Relaxed surfaces of KFeO2 (R3)

Miller indices refer to the conventional cell with roughly a = 9.3 Å, c = 8.7 Å. A slab's termination, or an adsorbate's site, needn't be the most stable one. Unless it was free, the lattice is the bulk crystal's, which may come from another functional.

A (10-11) slab (12 Fe, 12 K and 24 O atoms), relaxed in r2SCAN with the first 12 atoms held:
48
Lattice="7.8587 0 0 0.0081 9.3126 0 0 0 27.3814" pbc="T T F"
K 4.609 2.495 12.968
O 2.076 3.162 13.041
K 0.684 7.151 12.968
O 6.009 7.818 13.041
K 0.012 1.573 13.691
K 3.945 6.229 13.691
Fe 2.102 3.773 14.822
Fe 6.035 8.429 14.822
O 5.703 0.943 14.893
O 1.777 5.599 14.893
O 3.844 3.364 15.369
O 7.778 8.02 15.369
K 4.427 7.903 8.161
O 5.475 2.983 9.118
O 3.802 5.561 9.091
O 1.708 7.71 9.072
Fe 3.883 3.779 9.243
Fe 0.035 8.384 9.336
O 7.783 0.852 9.359
K 7.013 5.101 9.553
O 6.348 7.547 9.892
O 2.511 3.008 10.112
Fe 6.515 1.868 10.199
Fe 2.587 6.503 10.178
K 2.55 0.584 10.502
O 5.301 0.765 11.091
O 1.364 5.487 11.107
O 3.611 7.567 11.306
O 7.447 2.994 11.37
Fe 1.319 3.679 11.444
Fe 5.356 8.251 11.383
O 4.596 7.645 15.688
O 0.854 2.884 15.88
Fe 4.804 1.957 16.142
Fe 0.958 6.622 16.201
K 1.102 0.535 16.899
K 5.134 5.476 16.867
O 7.807 5.339 17.204
O 3.776 0.866 17.266
O 5.849 2.99 17.3
Fe 7.628 3.487 17.306
Fe 3.888 8.272 17.348
O 2.146 7.469 17.377
K 2.769 3.26 18.069
O 0.38 2.522 18.646
O 5.146 7.85 18.573
K 5.891 1.059 19.042
K 7.509 7.007 19.071

A (01-12) slab (18 Fe, 18 K and 36 O atoms), relaxed in r2SCAN with the first 24 atoms held:
72
Lattice="9.3126 0 0 -0.0015 12.2221 0 0 0 26.6306" pbc="T T F"
K 7.74 3.089 11.581
K 7.74 9.201 11.581
O 6.485 0.986 12.508
O 6.484 7.097 12.508
Fe 0.886 4.651 13.075
Fe 0.885 10.762 13.075
O 8.372 4.803 13.372
O 8.371 10.914 13.372
O 1.496 2.935 13.551
O 1.496 9.046 13.551
K 4.081 0.815 13.664
K 4.081 6.926 13.664
Fe 7.369 0.143 13.927
Fe 7.369 6.254 13.927
O 1.767 5.981 14.062
O 1.767 12.092 14.062
Fe 1.035 1.508 14.669
Fe 1.034 7.619 14.669
O 8.519 1.315 14.808
O 8.518 7.426 14.808
K 6.821 3.219 14.919
K 6.82 9.33 14.919
O 5.953 5.736 15.05
O 5.952 11.847 15.05
K 3.806 1.437 8.099
K 3.797 7.567 8.096
O 1.813 0.345 9.029
O 1.815 6.454 9.024
O 3.481 3.799 9.395
O 3.481 9.918 9.391
K 8.745 5.877 9.478
K 8.743 11.991 9.479
O 5.94 2.004 9.766
Fe 5.227 3.689 9.812
O 5.937 8.116 9.766
Fe 5.225 9.801 9.813
O 6.433 5.027 10.162
Fe 2.566 5.286 10.152
O 6.431 11.139 10.16
Fe 2.563 11.398 10.154
Fe 5.68 0.521 10.893
Fe 5.679 6.632 10.893
O 3.883 0.202 11.056
K 2.06 2.157 11.081
O 3.883 6.311 11.057
K 2.055 8.264 11.082
O 1.146 4.688 11.219
O 1.144 10.797 11.218
K 2.525 4.365 15.965
K 2.522 10.477 15.967
O 1.689 1.913 16.346
O 1.687 8.025 16.347
Fe 5.644 6.084 16.846
Fe 5.643 12.195 16.846
O 3.881 0.092 17.287
O 6.439 1.664 17.283
O 3.879 6.204 17.285
O 6.438 7.774 17.284
K 8.838 0.744 17.56
K 8.838 6.859 17.562
Fe 2.734 1.469 17.77
O 6.379 4.688 17.825
Fe 2.734 7.582 17.768
O 6.381 10.799 17.823
Fe 5.589 3.091 17.991
Fe 5.59 9.203 17.991
O 3.812 2.964 18.203
O 3.813 9.077 18.2
O 1.71 0.809 19.013
O 1.712 6.925 19.014
K 3.201 5.02 19.629
K 3.199 11.129 19.63

A (01-12) slab (18 Fe, 18 K and 36 O atoms), relaxed in r2SCAN with the first 24 atoms held:
72
Lattice="9.3126 0 0 -0.0015 12.2221 0 0 0 26.6306" pbc="T T F"
K 7.74 3.089 11.581
K 7.74 9.201 11.581
O 6.485 0.986 12.508
O 6.484 7.097 12.508
Fe 0.886 4.651 13.075
Fe 0.885 10.762 13.075
O 8.372 4.803 13.372
O 8.371 10.914 13.372
O 1.496 2.935 13.551
O 1.496 9.046 13.551
K 4.081 0.815 13.664
K 4.081 6.926 13.664
Fe 7.369 0.143 13.927
Fe 7.369 6.254 13.927
O 1.767 5.981 14.062
O 1.767 12.092 14.062
Fe 1.035 1.508 14.669
Fe 1.034 7.619 14.669
O 8.519 1.315 14.808
O 8.518 7.426 14.808
K 6.821 3.219 14.919
K 6.82 9.33 14.919
O 5.953 5.736 15.05
O 5.952 11.847 15.05
K 3.804 1.445 8.095
K 3.804 7.556 8.095
O 1.815 0.347 9.025
O 1.814 6.458 9.025
O 3.483 3.805 9.394
O 3.483 9.916 9.393
K 8.744 5.879 9.471
K 8.744 11.99 9.471
O 5.943 2.003 9.763
Fe 5.231 3.689 9.805
O 5.943 8.114 9.763
Fe 5.23 9.8 9.805
O 6.435 5.028 10.161
Fe 2.567 5.29 10.151
O 6.434 11.139 10.162
Fe 2.567 11.401 10.152
Fe 5.682 0.521 10.891
Fe 5.681 6.632 10.891
O 3.885 0.204 11.056
K 2.065 2.16 11.074
O 3.884 6.315 11.056
K 2.064 8.271 11.074
O 1.148 4.691 11.224
O 1.148 10.802 11.224
K 2.348 4.446 16.095
K 2.357 10.555 16.09
O 1.523 1.991 16.408
O 1.522 8.104 16.407
Fe 5.638 0.043 16.822
Fe 5.638 6.154 16.822
O 3.838 0.257 17.094
O 3.838 6.367 17.093
O 6.423 1.713 17.231
O 6.421 7.824 17.231
K 8.737 0.712 17.541
K 8.736 6.827 17.542
Fe 2.669 1.489 17.679
Fe 2.669 7.599 17.677
Fe 5.477 3.135 17.85
Fe 5.476 9.246 17.851
O 6.148 4.807 17.985
O 6.147 10.919 17.985
O 3.661 2.977 18.084
O 3.66 9.085 18.091
O 1.742 0.538 18.718
O 1.741 6.643 18.712
K 3.707 5.178 19.501
K 3.705 11.288 19.502

A (2-1-13) slab (18 Fe, 18 K and 36 O atoms), relaxed in r2SCAN with the first 26 atoms held:
72
Lattice="6.0953 0 0 0.9759 14.4887 0 0 0 29.5463" pbc="T T F"
Fe 6.583 11.853 11.97
O 2.365 4.745 12.678
Fe 0.857 3.657 12.934
Fe 2.451 6.629 12.863
K 4.015 13.626 13.233
O 4.16 7.121 13.482
O 1.34 1.988 13.658
K 3.886 2.836 13.732
O 6.116 12.161 13.765
O 1.108 7.166 14.006
O 5.766 4.54 14.057
K 6.286 9.54 14.219
Fe 5.583 6.345 14.419
O 2.34 13.725 15.127
Fe 1.451 1.12 15.312
Fe 6.928 12.637 15.384
K 3.015 8.117 15.682
O 3.16 1.612 15.931
O 1.316 10.968 16.108
O 5.116 6.653 16.214
K 3.862 11.816 16.181
O 6.203 1.657 16.455
O 5.742 13.52 16.506
K 5.286 4.031 16.668
Fe 4.583 0.836 16.868
O 1.341 8.216 17.576
O 3.861 1.102 8.171
K 4.866 10.064 8.163
Fe 3.915 2.902 8.55
Fe 2.362 0.22 8.748
O 5.469 3.819 8.66
O 3.327 12.911 8.681
K 6.417 13.506 8.848
K 1.223 6.131 9.057
O 2.425 3.699 9.215
O 6.591 8.588 9.209
O 0.91 1.101 9.358
Fe 0.731 2.946 9.6
O 3.184 10.202 10.042
Fe 3.4 12.034 10.347
Fe 1.682 9.078 10.478
K 4.259 5 10.957
O 5.11 12.495 10.99
O 2.349 7.431 11.166
O 6.166 3.192 11.317
K 4.786 8.546 11.306
O 2.057 12.721 11.426
O 0.755 10.052 11.768
K 0.104 0.579 11.863
Fe 5.925 7.122 17.801
Fe 1.395 10.107 17.766
O 3.081 10.648 18.446
K 1.753 1.983 18.475
O 4.171 1.111 18.644
O 6.383 5.527 18.684
O 4.767 8.072 18.878
O 6.15 10.626 18.934
K 2.714 6.633 19.199
K 5.313 13.055 19.19
Fe 4.495 9.838 19.311
Fe 4.766 1.525 20.343
O 6.18 2.808 20.268
Fe 6.193 4.654 20.305
K 1.888 11.325 20.784
O 4.087 9.895 21.01
O 5.468 0.033 21.051
O 4.595 5.269 21.066
O 3.357 2.468 21.215
O 1.601 5.155 21.313
Fe 3.148 4.241 21.379
K 5.459 7.687 21.43
K 1.218 1.376 22.164

A (2-1-13) slab (18 Fe, 18 K and 36 O atoms), relaxed in r2SCAN with the first 26 atoms held:
72
Lattice="6.0953 0 0 0.9759 14.4887 0 0 0 29.5463" pbc="T T F"
Fe 6.583 11.853 11.97
O 2.365 4.745 12.678
Fe 0.857 3.657 12.934
Fe 2.451 6.629 12.863
K 4.015 13.626 13.233
O 4.16 7.121 13.482
O 1.34 1.988 13.658
K 3.886 2.836 13.732
O 6.116 12.161 13.765
O 1.108 7.166 14.006
O 5.766 4.54 14.057
K 6.286 9.54 14.219
Fe 5.583 6.345 14.419
O 2.34 13.725 15.127
Fe 1.451 1.12 15.312
Fe 6.928 12.637 15.384
K 3.015 8.117 15.682
O 3.16 1.612 15.931
O 1.316 10.968 16.108
O 5.116 6.653 16.214
K 3.862 11.816 16.181
O 6.203 1.657 16.455
O 5.742 13.52 16.506
K 5.286 4.031 16.668
Fe 4.583 0.836 16.868
O 1.341 8.216 17.576
O 3.82 1.114 8.102
K 4.885 10.099 8.187
Fe 3.891 2.898 8.532
Fe 2.339 0.229 8.724
O 5.444 3.817 8.664
O 3.334 12.914 8.689
K 6.375 13.538 8.823
K 1.214 6.125 9.058
O 2.405 3.699 9.207
O 6.596 8.59 9.225
O 0.885 1.102 9.35
Fe 0.713 2.944 9.595
O 3.187 10.199 10.056
Fe 3.399 12.04 10.353
Fe 1.689 9.079 10.483
K 4.245 4.986 10.943
O 5.114 12.493 10.99
O 2.35 7.432 11.164
O 6.162 3.193 11.321
K 4.791 8.536 11.311
O 2.062 12.718 11.443
O 0.756 10.051 11.765
K 0.108 0.579 11.851
Fe 5.933 7.113 17.806
Fe 1.435 10.104 17.763
O 3.124 10.59 18.45
K 1.758 2.166 18.497
O 6.403 5.479 18.628
O 4.118 1.094 18.651
O 4.822 8.044 18.938
O 6.22 10.653 18.942
K 2.724 6.648 19.167
K 5.357 13.038 19.194
Fe 4.583 9.833 19.34
Fe 4.734 1.655 20.255
Fe 6.136 4.764 20.307
O 6.056 2.875 20.373
K 1.931 11.016 20.843
O 5.537 0.283 20.887
O 3.286 2.551 20.928
O 4.533 5.345 21.015
O 4.269 9.993 21.08
Fe 3.051 4.347 21.251
O 1.487 5.244 21.354
K 5.385 7.697 21.576
K 1.222 1.642 22.194

A (11-23) slab (18 Fe, 18 K and 36 O atoms), relaxed in r2SCAN with the first 36 atoms held:
72
Lattice="6.0901 0 0 -0.9789 14.4897 0 0 0 31.2977" pbc="T T F"
Fe 4.592 1.191 12.502
Fe 4.981 12.599 12.586
K 1.998 3.335 12.682
K 4.279 9.351 13.166
O 3.773 13.935 13.174
Fe 0.456 6.121 13.46
K 1.912 12.308 13.714
O 2.154 6.869 13.765
O 4.141 2.404 13.87
O -0.618 11.512 14.044
O 5.195 7.177 14.154
O 0.32 4.442 14.256
Fe 4.958 3.616 15.037
Fe 3.59 6.698 14.953
K 0.996 8.843 15.133
K 4.256 0.369 15.617
O 3.75 4.953 15.625
Fe -0.546 11.629 15.911
K 1.889 3.326 16.165
O 1.152 12.377 16.216
O 3.139 7.912 16.321
O 5.449 2.53 16.495
O 4.193 12.685 16.605
O 5.408 9.95 16.707
Fe 2.588 12.206 17.404
Fe 3.956 9.124 17.488
K -0.006 14.35 17.584
K 3.255 5.877 18.068
O 2.748 10.46 18.076
Fe 5.521 2.647 18.362
K 0.887 8.834 18.616
O 1.129 3.395 18.667
O 2.138 13.419 18.772
O 4.447 8.037 18.946
O 4.17 3.703 19.056
O 5.385 0.968 19.158
K 3.611 7.616 7.918
K 4.923 12.992 8.76
O 3.088 10.215 8.893
Fe 1.407 9.532 9.128
O 0.028 10.725 9.184
O 4.779 5.921 9.281
O 1.278 7.736 9.284
O 1.58 0.121 9.407
Fe 4.558 10.16 10.059
K 5.335 3.647 10.228
Fe -0.184 6.958 10.202
K 1.974 12.44 10.157
O 4.796 8.463 10.765
Fe 1.529 0.576 11.046
K 2.943 6.644 11.212
O 4.154 11.467 11.349
O 3.133 1.382 11.358
O 0.404 5.87 11.612
O 0.136 1.611 11.664
O 0.379 13.44 11.898
Fe 2.559 3.199 19.823
Fe 3.898 0.162 19.909
O 2.667 1.449 20.402
K 2.892 11.418 20.558
Fe 4.607 8.085 20.771
K 5.706 4.311 21.058
O 2.211 4.37 21.244
K 0.761 0.064 21.307
O 0.202 8.699 21.272
O 3.374 13.804 21.342
O 4.392 6.431 21.662
O 3.334 9.12 21.66
Fe 1.792 8.257 21.989
Fe 2.698 5.877 22.053
O 1.779 6.934 23.306
K 5.276 7.612 23.763
